Relaxed structures from a DFT study of Ag on Cu's site at the top of the slip by 1/2[1-10] on (110) in Cu (Fm-3m)

They can include metastable forms and reference structures, such as a clean host or a free molecule. Learned potentials proposed many of the starting structures, and made any amorphous part.

A guest at one site (AgCu135), relaxed in r2SCAN with the slip held:
136
Lattice="5.0568 -7.1514 0 5.0568 7.1514 0 0 -1.7878 21.5596" pbc="T T T"
Cu 3.793 -5.363 0.708
Cu 6.321 -5.363 0.708
Cu 1.264 -1.79 0.706
Cu 3.793 -1.786 0.71
Cu 6.321 -1.786 0.71
Cu 8.849 -1.79 0.706
Cu 3.792 1.787 0.708
Cu 6.321 1.787 0.708
Cu 5.057 -7.152 1.963
Cu 2.529 -3.576 1.968
Cu 5.057 -3.573 1.969
Cu 7.585 -3.576 1.968
Cu 2.528 0 1.968
Cu 5.057 0.001 1.971
Cu 7.585 0 1.968
Cu 5.057 3.573 1.967
Cu 3.793 -5.363 3.225
Cu 6.321 -5.363 3.225
Cu 1.264 -1.789 3.224
Cu 3.793 -1.787 3.232
Cu 6.321 -1.787 3.232
Cu 8.849 -1.789 3.224
Cu 3.792 1.787 3.231
Cu 6.321 1.787 3.231
Cu 5.057 -7.152 4.473
Cu 2.528 -3.576 4.484
Cu 5.057 -3.575 4.485
Cu 7.585 -3.576 4.484
Cu 2.53 0 4.485
Cu 5.057 0.001 4.493
Cu 7.583 0 4.485
Cu 5.057 3.575 4.483
Cu 3.79 -5.366 5.738
Cu 6.323 -5.366 5.738
Cu 1.267 -1.786 5.738
Cu 8.847 -1.786 5.738
Cu 3.795 -1.787 5.756
Cu 6.319 -1.787 5.756
Cu 3.795 1.788 5.755
Cu 6.319 1.788 5.755
Cu 5.057 -7.152 6.969
Cu 2.529 -3.576 6.99
Cu 5.057 -3.585 6.989
Cu 7.585 -3.576 6.99
Cu 2.538 0 6.997
Cu 5.057 0.001 7.01
Cu 7.575 0 6.997
Cu 5.057 3.585 6.988
Cu 3.757 -5.349 8.262
Cu 6.357 -5.349 8.262
Cu 1.301 -1.803 8.261
Cu 3.809 -1.813 8.309
Cu 6.304 -1.813 8.309
Cu 8.813 -1.803 8.261
Cu 3.809 1.813 8.309
Cu 6.305 1.813 8.309
Cu 2.529 -3.576 9.484
Cu 5.057 -3.625 9.464
Cu 7.585 -3.576 9.484
Cu 2.623 0 9.459
Cu 5.057 0 9.47
Cu 7.491 0 9.459
Cu 5.057 3.626 9.462
Ag 5.057 -7.153 9.585
Cu 5.057 -1.807 10.948
Cu 5.057 1.809 10.947
Cu 2.492 -1.781 10.978
Cu 7.622 -1.781 10.978
Cu 2.491 1.781 10.978
Cu 7.622 1.781 10.978
Cu 5.057 -5.267 11.124
Cu 5.057 5.266 11.124
Cu 3.792 0.001 12.111
Cu 6.322 0.001 12.111
Cu 3.775 -3.533 12.176
Cu 6.338 -3.533 12.176
Cu 1.256 0 12.189
Cu 8.858 0 12.189
Cu 3.774 3.533 12.176
Cu 6.34 3.533 12.176
Cu 5.057 -1.767 13.442
Cu 5.057 1.767 13.442
Cu 5.057 -5.349 13.515
Cu 2.52 -1.778 13.457
Cu 7.594 -1.778 13.457
Cu 2.519 1.778 13.457
Cu 7.595 1.778 13.457
Cu 5.057 5.349 13.515
Cu 3.79 -3.562 14.71
Cu 6.323 -3.562 14.71
Cu 1.261 0 14.725
Cu 3.789 0 14.692
Cu 6.325 0 14.692
Cu 8.853 0 14.725
Cu 3.79 3.562 14.709
Cu 6.324 3.562 14.709
Cu 5.057 -5.356 15.991
Cu 2.525 -1.787 15.971
Cu 5.057 -1.78 15.964
Cu 7.588 -1.787 15.971
Cu 2.525 1.787 15.97
Cu 5.057 1.781 15.963
Cu 7.589 1.787 15.97
Cu 5.057 5.355 15.991
Cu 3.792 -3.57 17.229
Cu 6.321 -3.57 17.229
Cu 1.263 0 17.236
Cu 3.791 0 17.222
Cu 6.323 0 17.222
Cu 8.851 0 17.236
Cu 3.792 3.57 17.228
Cu 6.322 3.57 17.228
Cu 5.057 -5.36 18.496
Cu 2.527 -1.788 18.489
Cu 5.057 -1.785 18.487
Cu 7.586 -1.788 18.489
Cu 2.527 1.788 18.489
Cu 5.057 1.785 18.486
Cu 7.587 1.788 18.489
Cu 5.057 5.36 18.495
Cu 3.792 -3.574 19.75
Cu 6.321 -3.574 19.75
Cu 3.792 0 19.746
Cu 6.322 0 19.746
Cu 3.792 3.573 19.748
Cu 6.321 3.573 19.748
Cu 1.263 0 19.751
Cu 8.85 0 19.751
Cu 5.057 -5.361 21.011
Cu 2.528 -1.788 21.009
Cu 5.057 -1.786 21.008
Cu 7.586 -1.788 21.009
Cu 2.528 1.788 21.008
Cu 5.057 1.786 21.007
Cu 7.586 1.788 21.008
Cu 5.057 5.362 21.009

A guest at one site (AgCu135), relaxed in r2SCAN with the slip held:
136
Lattice="5.0568 -7.1514 0 5.0568 7.1514 0 0 -1.7878 21.5596" pbc="T T T"
Cu 3.793 -5.364 0.709
Cu 6.321 -5.363 0.703
Cu 1.264 -1.789 0.708
Cu 3.793 -1.788 0.707
Cu 6.321 -1.786 0.709
Cu 8.849 -1.788 0.707
Cu 3.792 1.788 0.709
Cu 6.321 1.788 0.709
Cu 5.057 -7.152 1.967
Cu 2.529 -3.577 1.971
Cu 5.057 -3.575 1.967
Cu 7.585 -3.575 1.967
Cu 2.528 0 1.967
Cu 5.057 0.001 1.971
Cu 7.585 0.001 1.971
Cu 5.056 3.575 1.971
Cu 3.792 -5.364 3.235
Cu 6.321 -5.364 3.222
Cu 1.264 -1.788 3.232
Cu 3.793 -1.788 3.228
Cu 6.321 -1.788 3.233
Cu 8.849 -1.788 3.228
Cu 3.793 1.788 3.235
Cu 6.321 1.788 3.235
Cu 5.055 -7.149 4.486
Cu 2.527 -3.579 4.492
Cu 5.055 -3.579 4.486
Cu 7.587 -3.579 4.486
Cu 2.53 0.003 4.486
Cu 5.058 0.003 4.493
Cu 7.584 0.003 4.493
Cu 5.058 3.573 4.492
Cu 6.321 -5.364 5.731
Cu 3.793 -1.788 5.74
Cu 8.849 -1.788 5.74
Cu 3.791 -5.363 5.772
Cu 1.264 -1.783 5.753
Cu 6.321 -1.793 5.753
Cu 3.794 1.788 5.772
Cu 6.321 1.788 5.764
Cu 5.031 -7.173 6.996
Cu 2.519 -3.565 7.004
Cu 5.032 -3.554 6.996
Cu 7.61 -3.554 6.996
Cu 2.554 -0.022 6.996
Cu 5.067 -0.01 7.004
Cu 7.575 -0.01 7.004
Cu 5.067 3.586 7.004
Cu 3.731 -5.364 8.338
Cu 1.264 -1.75 8.314
Cu 3.793 -1.788 8.288
Cu 6.321 -1.825 8.315
Cu 8.849 -1.788 8.288
Cu 3.854 1.788 8.338
Cu 6.321 1.788 8.315
Ag 6.321 -5.364 8.394
Cu 4.974 -7.211 9.54
Cu 2.496 -3.551 9.469
Cu 4.974 -3.517 9.54
Cu 7.668 -3.517 9.54
Cu 2.611 -0.059 9.54
Cu 5.089 -0.024 9.47
Cu 7.553 -0.024 9.47
Cu 5.089 3.6 9.469
Cu 5.065 -5.364 10.984
Cu 2.525 -1.824 11.024
Cu 5.061 -1.752 11.025
Cu 7.581 -1.752 11.025
Cu 2.52 1.788 10.984
Cu 5.041 1.788 10.95
Cu 7.601 1.788 10.95
Cu 5.06 5.328 11.024
Cu 3.804 -3.585 12.147
Cu 6.321 -3.569 12.138
Cu 1.264 -0.007 12.137
Cu 3.782 0.009 12.147
Cu 8.86 0.009 12.147
Cu 3.782 3.567 12.147
Cu 6.321 0.032 12.153
Cu 6.321 3.544 12.152
Cu 5.05 1.788 13.445
Cu 7.592 1.788 13.445
Cu 5.063 -5.364 13.45
Cu 2.528 -1.794 13.462
Cu 5.058 -1.782 13.463
Cu 7.584 -1.782 13.463
Cu 2.522 1.788 13.45
Cu 5.057 5.358 13.462
Cu 3.795 -3.578 14.697
Cu 6.321 -3.575 14.696
Cu 1.264 -0.001 14.695
Cu 3.791 0.002 14.697
Cu 6.321 0.006 14.699
Cu 8.851 0.002 14.697
Cu 3.791 3.573 14.697
Cu 6.321 3.57 14.698
Cu 5.057 -5.364 15.962
Cu 2.528 -1.789 15.965
Cu 5.057 -1.786 15.966
Cu 7.585 -1.786 15.966
Cu 2.528 1.788 15.962
Cu 5.056 1.788 15.963
Cu 7.586 1.788 15.963
Cu 5.057 5.362 15.965
Cu 3.793 -3.576 17.221
Cu 6.321 -3.575 17.22
Cu 1.264 0 17.219
Cu 3.792 0 17.221
Cu 6.321 0.001 17.222
Cu 8.85 0 17.221
Cu 3.792 3.576 17.221
Cu 6.321 3.575 17.221
Cu 5.057 -5.363 18.482
Cu 2.528 -1.788 18.483
Cu 5.057 -1.788 18.484
Cu 7.585 -1.788 18.484
Cu 2.528 1.788 18.482
Cu 5.056 1.788 18.484
Cu 7.586 1.788 18.484
Cu 5.057 5.363 18.483
Cu 3.793 -3.576 19.744
Cu 6.321 -3.575 19.745
Cu 1.264 0 19.743
Cu 3.792 0 19.745
Cu 6.321 0 19.745
Cu 8.85 0 19.745
Cu 3.793 3.576 19.744
Cu 6.321 3.575 19.744
Cu 5.057 -5.363 21.005
Cu 2.528 -1.789 21.005
Cu 5.057 -1.787 21.007
Cu 7.585 -1.787 21.007
Cu 2.528 1.789 21.005
Cu 5.057 1.787 21.007
Cu 7.585 1.787 21.007
Cu 5.057 5.363 21.005

A guest at one site (AgCu135), relaxed in r2SCAN with the slip held:
136
Lattice="5.0568 -7.1514 0 5.0568 7.1514 0 0 -1.7878 21.5596" pbc="T T T"
Cu 3.793 -5.362 0.7
Cu 6.321 -5.362 0.7
Cu 1.264 -1.79 0.699
Cu 3.792 -1.786 0.707
Cu 6.321 -1.786 0.707
Cu 8.85 -1.79 0.699
Cu 3.792 1.786 0.707
Cu 6.321 1.786 0.707
Cu 5.057 -7.152 1.947
Cu 2.528 -3.576 1.963
Cu 5.057 -3.572 1.967
Cu 7.585 -3.576 1.963
Cu 2.528 0 1.969
Cu 5.057 0 1.973
Cu 7.586 0 1.969
Cu 5.057 3.572 1.966
Cu 3.791 -5.362 3.219
Cu 6.323 -5.362 3.219
Cu 1.266 -1.789 3.219
Cu 3.793 -1.784 3.235
Cu 6.321 -1.784 3.235
Cu 8.847 -1.789 3.219
Cu 3.793 1.784 3.235
Cu 6.321 1.784 3.235
Cu 5.057 -7.152 4.435
Cu 2.528 -3.576 4.48
Cu 5.057 -3.574 4.486
Cu 7.585 -3.576 4.48
Cu 2.529 0 4.5
Cu 5.057 0 4.502
Cu 7.584 0 4.5
Cu 5.057 3.574 4.485
Cu 3.762 -5.325 5.736
Cu 6.351 -5.325 5.736
Cu 1.295 -1.826 5.736
Cu 8.819 -1.826 5.736
Cu 3.802 -1.802 5.766
Cu 6.311 -1.802 5.766
Cu 3.802 1.803 5.766
Cu 6.312 1.803 5.766
Ag 5.057 -7.151 7.028
Cu 2.528 -3.576 7.03
Cu 5.057 -3.595 7.023
Cu 7.585 -3.576 7.03
Cu 2.588 0 7.013
Cu 5.057 0 7.012
Cu 7.526 0 7.013
Cu 5.057 3.595 7.023
Cu 3.798 -1.798 8.327
Cu 6.316 -1.798 8.327
Cu 3.798 1.798 8.327
Cu 6.316 1.798 8.327
Cu 3.771 -5.335 8.386
Cu 6.342 -5.335 8.386
Cu 1.285 -1.816 8.386
Cu 8.828 -1.816 8.386
Cu 2.528 -3.576 9.519
Cu 5.057 -3.558 9.501
Cu 7.585 -3.576 9.519
Cu 2.546 0 9.478
Cu 5.057 0 9.474
Cu 7.568 0 9.478
Cu 5.057 3.558 9.5
Cu 5.057 -7.151 9.591
Cu 5.057 -5.33 11.005
Cu 2.52 -1.775 10.986
Cu 5.057 -1.772 10.988
Cu 7.593 -1.775 10.986
Cu 2.519 1.775 10.986
Cu 5.057 1.772 10.987
Cu 7.594 1.775 10.986
Cu 5.057 5.33 11.005
Cu 3.788 -3.562 12.142
Cu 6.326 -3.562 12.142
Cu 1.254 0 12.141
Cu 3.789 0 12.148
Cu 6.325 0 12.148
Cu 8.859 0 12.141
Cu 3.788 3.562 12.141
Cu 6.326 3.562 12.141
Cu 2.525 -1.786 13.449
Cu 7.589 -1.786 13.449
Cu 2.524 1.786 13.449
Cu 7.589 1.786 13.449
Cu 5.057 -5.357 13.455
Cu 5.057 -1.785 13.451
Cu 5.057 1.785 13.451
Cu 5.057 5.357 13.454
Cu 3.792 -3.573 14.693
Cu 6.322 -3.573 14.693
Cu 1.262 0 14.692
Cu 3.791 0 14.694
Cu 6.322 0 14.694
Cu 8.851 0 14.692
Cu 3.792 3.573 14.692
Cu 6.322 3.573 14.692
Cu 5.057 -5.361 15.961
Cu 2.527 -1.788 15.959
Cu 5.057 -1.787 15.961
Cu 7.586 -1.788 15.959
Cu 2.528 1.788 15.959
Cu 5.057 1.787 15.96
Cu 7.586 1.788 15.959
Cu 5.057 5.362 15.959
Cu 3.792 -3.575 17.217
Cu 6.321 -3.575 17.217
Cu 1.264 0.001 17.216
Cu 3.792 0 17.217
Cu 6.322 0 17.217
Cu 8.85 0.001 17.216
Cu 3.793 3.575 17.216
Cu 6.321 3.575 17.216
Cu 5.057 -5.362 18.48
Cu 2.528 -1.788 18.48
Cu 5.057 -1.788 18.481
Cu 7.586 -1.788 18.48
Cu 2.528 1.788 18.479
Cu 5.057 1.786 18.479
Cu 7.585 1.788 18.479
Cu 5.057 5.363 18.477
Cu 3.792 -3.575 19.742
Cu 6.321 -3.575 19.742
Cu 1.264 0.001 19.739
Cu 3.792 -0.001 19.742
Cu 6.322 -0.001 19.742
Cu 8.85 0.001 19.739
Cu 3.793 3.574 19.738
Cu 6.321 3.574 19.738
Cu 5.057 -5.36 21.003
Cu 2.527 -1.788 21.003
Cu 5.057 -1.788 21.005
Cu 7.586 -1.788 21.003
Cu 2.528 1.788 21.002
Cu 5.057 1.785 21.002
Cu 7.585 1.788 21.002
Cu 5.057 5.363 20.995

A guest at one site (AgCu135), relaxed in r2SCAN with the slip held:
136
Lattice="5.0568 -7.1514 0 5.0568 7.1514 0 0 -1.7878 21.5596" pbc="T T T"
Ag 6.321 -5.364 0.715
Cu 1.264 -1.775 0.714
Cu 3.793 -1.788 0.715
Cu 6.321 -1.8 0.715
Cu 8.849 -1.788 0.715
Cu 3.852 1.788 0.715
Cu 6.321 1.788 0.715
Cu 8.79 1.788 0.715
Cu 5.028 -7.191 2.017
Cu 2.52 -3.565 1.986
Cu 5.028 -3.536 2.017
Cu 7.614 -3.536 2.017
Cu 2.557 -0.039 2.017
Cu 5.065 -0.011 1.985
Cu 7.577 -0.011 1.985
Cu 5.065 3.586 1.986
Cu 3.793 -5.364 3.249
Cu 3.792 1.788 3.249
Cu 6.321 1.788 3.247
Cu 6.321 -5.363 3.317
Cu 1.264 -1.792 3.265
Cu 3.793 -1.788 3.273
Cu 6.321 -1.784 3.266
Cu 8.849 -1.788 3.273
Cu 5.055 -7.153 4.531
Cu 2.529 -3.58 4.514
Cu 5.055 -3.574 4.531
Cu 7.587 -3.574 4.531
Cu 2.53 -0.002 4.531
Cu 5.056 0.004 4.515
Cu 7.586 0.004 4.515
Cu 5.056 3.571 4.514
Cu 3.794 -5.364 5.785
Cu 6.321 -5.363 5.808
Cu 1.264 -1.792 5.788
Cu 3.793 -1.788 5.792
Cu 6.321 -1.784 5.789
Cu 8.849 -1.788 5.792
Cu 3.792 1.788 5.785
Cu 6.321 1.788 5.78
Cu 5.057 -7.153 7.036
Cu 2.529 -3.578 7.028
Cu 5.057 -3.574 7.036
Cu 7.585 -3.574 7.036
Cu 2.528 -0.002 7.036
Cu 5.056 0.002 7.028
Cu 7.586 0.002 7.028
Cu 5.056 3.574 7.028
Cu 3.794 -5.364 8.338
Cu 6.321 -5.363 8.348
Cu 1.264 -1.79 8.339
Cu 3.792 -1.788 8.34
Cu 6.321 -1.786 8.34
Cu 8.849 -1.788 8.34
Cu 3.791 1.788 8.338
Cu 6.321 1.787 8.335
Cu 5.056 -7.153 9.493
Cu 2.528 -3.577 9.489
Cu 5.056 -3.574 9.493
Cu 7.586 -3.574 9.493
Cu 2.529 -0.001 9.493
Cu 5.057 0.001 9.489
Cu 7.585 0.001 9.489
Cu 5.057 3.574 9.489
Cu 5.057 -5.363 10.975
Cu 2.528 -1.79 10.974
Cu 5.057 -1.786 10.976
Cu 7.585 -1.786 10.976
Cu 2.528 1.788 10.975
Cu 5.057 1.787 10.975
Cu 7.585 1.787 10.975
Cu 5.057 5.361 10.974
Cu 3.793 -3.576 12.126
Cu 6.321 -3.574 12.127
Cu 1.264 -0.001 12.124
Cu 3.792 0 12.127
Cu 6.321 0.001 12.128
Cu 8.85 0 12.127
Cu 3.792 3.576 12.126
Cu 6.321 3.574 12.126
Cu 5.057 -5.362 13.433
Cu 2.528 -1.789 13.433
Cu 5.057 -1.787 13.436
Cu 7.585 -1.787 13.436
Cu 2.528 1.789 13.433
Cu 5.056 1.787 13.436
Cu 7.586 1.787 13.436
Cu 5.057 5.362 13.433
Cu 3.793 -3.576 14.677
Cu 6.321 -3.573 14.678
Cu 1.264 0 14.67
Cu 3.792 0 14.678
Cu 6.321 0 14.68
Cu 8.85 0 14.678
Cu 3.792 3.576 14.677
Cu 6.321 3.573 14.677
Cu 5.057 -5.362 15.94
Cu 2.528 -1.79 15.94
Cu 5.056 -1.786 15.948
Cu 7.586 -1.786 15.948
Cu 2.528 1.79 15.94
Cu 5.056 1.786 15.947
Cu 7.586 1.786 15.947
Cu 5.057 5.362 15.94
Cu 3.793 -3.576 17.199
Cu 6.321 -3.572 17.202
Cu 1.264 0 17.183
Cu 3.792 0 17.205
Cu 6.321 0 17.209
Cu 8.85 0 17.205
Cu 3.793 3.576 17.199
Cu 6.321 3.572 17.202
Cu 5.055 -5.362 18.456
Cu 2.53 -1.79 18.456
Cu 5.056 -1.783 18.472
Cu 7.585 -1.783 18.472
Cu 2.53 1.79 18.456
Cu 5.056 1.783 18.472
Cu 7.585 1.783 18.472
Cu 5.055 5.362 18.456
Cu 3.793 -3.576 19.718
Cu 6.321 -3.571 19.726
Cu 1.264 0 19.675
Cu 3.792 0 19.742
Cu 6.321 0 19.744
Cu 8.85 0 19.742
Cu 3.793 3.576 19.718
Cu 6.321 3.571 19.725
Cu 5.028 -5.324 20.972
Cu 2.557 -1.827 20.972
Cu 5.065 -1.798 21.004
Cu 7.576 -1.798 21.004
Cu 2.557 1.827 20.972
Cu 5.065 1.799 21.004
Cu 7.577 1.799 21.004
Cu 5.028 5.324 20.972

A guest at one site (AgCu135), relaxed in r2SCAN with the slip held:
136
Lattice="5.0568 -7.1514 0 5.0568 7.1514 0 0 -1.7878 21.5596" pbc="T T T"
Cu 1.256 -1.777 0.721
Cu 8.858 -1.777 0.721
Cu 3.801 1.777 0.721
Cu 6.313 1.777 0.721
Cu 3.764 -1.748 0.753
Cu 6.35 -1.748 0.753
Cu 1.293 1.749 0.753
Cu 8.821 1.749 0.753
Cu 5.057 -7.156 1.999
Cu 2.529 -3.576 1.983
Cu 5.057 -3.576 2.05
Cu 7.585 -3.576 1.983
Cu 2.528 0 2.007
Cu 5.057 0.004 1.999
Cu 7.585 0 2.007
Cu 5.057 3.576 1.981
Cu 3.791 -5.365 3.27
Cu 6.322 -5.365 3.27
Cu 1.264 -1.792 3.254
Cu 3.791 -1.786 3.27
Cu 6.322 -1.786 3.27
Cu 8.849 -1.792 3.254
Cu 3.792 1.792 3.254
Cu 6.321 1.792 3.254
Cu 5.057 -7.155 4.518
Cu 2.529 -3.576 4.515
Cu 5.057 -3.575 4.538
Cu 7.584 -3.576 4.515
Cu 2.528 0 4.522
Cu 5.057 0.004 4.519
Cu 7.585 0 4.522
Cu 5.057 3.575 4.511
Cu 3.793 -5.365 5.79
Cu 6.321 -5.365 5.79
Cu 1.265 -1.79 5.782
Cu 3.793 -1.786 5.791
Cu 6.321 -1.786 5.791
Cu 8.849 -1.79 5.782
Cu 3.792 1.79 5.783
Cu 6.322 1.79 5.783
Cu 5.057 -7.154 7.028
Cu 2.529 -3.576 7.027
Cu 5.057 -3.576 7.036
Cu 7.584 -3.576 7.027
Cu 2.528 0 7.029
Cu 5.057 0.003 7.029
Cu 7.585 0 7.029
Cu 5.057 3.576 7.025
Cu 3.793 -5.364 8.339
Cu 6.32 -5.364 8.339
Cu 1.265 -1.789 8.335
Cu 3.793 -1.787 8.339
Cu 6.321 -1.787 8.339
Cu 8.849 -1.789 8.335
Cu 3.792 1.788 8.335
Cu 6.321 1.788 8.335
Cu 5.057 -7.154 9.487
Cu 2.528 -3.576 9.487
Cu 5.057 -3.574 9.491
Cu 7.585 -3.576 9.487
Cu 2.528 0 9.488
Cu 5.057 0.002 9.488
Cu 7.585 0 9.488
Cu 5.057 3.575 9.486
Cu 5.057 -5.365 10.969
Cu 2.528 -1.788 10.972
Cu 5.057 -1.785 10.973
Cu 7.585 -1.788 10.972
Cu 2.529 1.788 10.973
Cu 5.057 1.789 10.974
Cu 7.585 1.788 10.973
Cu 5.057 5.361 10.972
Cu 3.793 -3.575 12.122
Cu 6.32 -3.575 12.122
Cu 1.264 -0.001 12.121
Cu 3.792 0.001 12.125
Cu 6.321 0.001 12.125
Cu 8.85 -0.001 12.121
Cu 3.792 3.575 12.125
Cu 6.321 3.575 12.125
Cu 5.057 -5.364 13.425
Cu 2.529 -1.788 13.431
Cu 5.057 -1.785 13.432
Cu 7.585 -1.788 13.431
Cu 2.528 1.788 13.433
Cu 5.057 1.788 13.435
Cu 7.586 1.788 13.433
Cu 5.057 5.361 13.431
Cu 3.793 -3.574 14.67
Cu 6.321 -3.574 14.67
Cu 1.264 -0.002 14.67
Cu 3.792 0.002 14.678
Cu 6.321 0.002 14.678
Cu 8.85 -0.002 14.67
Cu 3.792 3.574 14.677
Cu 6.322 3.574 14.677
Cu 5.057 -5.364 15.923
Cu 2.528 -1.788 15.938
Cu 5.057 -1.784 15.942
Cu 7.585 -1.788 15.938
Cu 2.528 1.788 15.945
Cu 5.057 1.788 15.949
Cu 7.586 1.788 15.945
Cu 5.057 5.359 15.941
Cu 3.791 -3.574 17.19
Cu 6.322 -3.574 17.19
Cu 1.266 -0.002 17.19
Cu 3.792 0.004 17.206
Cu 6.321 0.004 17.206
Cu 8.848 -0.002 17.19
Cu 3.792 3.571 17.206
Cu 6.321 3.571 17.206
Cu 5.057 -5.364 18.41
Cu 2.528 -1.788 18.453
Cu 5.057 -1.784 18.461
Cu 7.585 -1.788 18.453
Cu 2.528 1.788 18.477
Cu 5.057 1.788 18.479
Cu 7.586 1.788 18.477
Cu 5.057 5.359 18.461
Cu 3.764 -3.536 19.707
Cu 6.35 -3.536 19.707
Cu 1.293 -0.039 19.707
Cu 3.801 -0.011 19.739
Cu 6.312 -0.011 19.739
Cu 8.82 -0.039 19.707
Cu 3.801 3.586 19.739
Cu 6.313 3.586 19.739
Ag 5.057 -5.364 21.01
Cu 2.528 -1.788 21.01
Cu 5.057 -1.8 21.01
Cu 7.585 -1.788 21.01
Cu 2.588 1.788 21.01
Cu 5.057 1.788 21.01
Cu 7.526 1.788 21.01
Cu 5.057 5.376 21.01
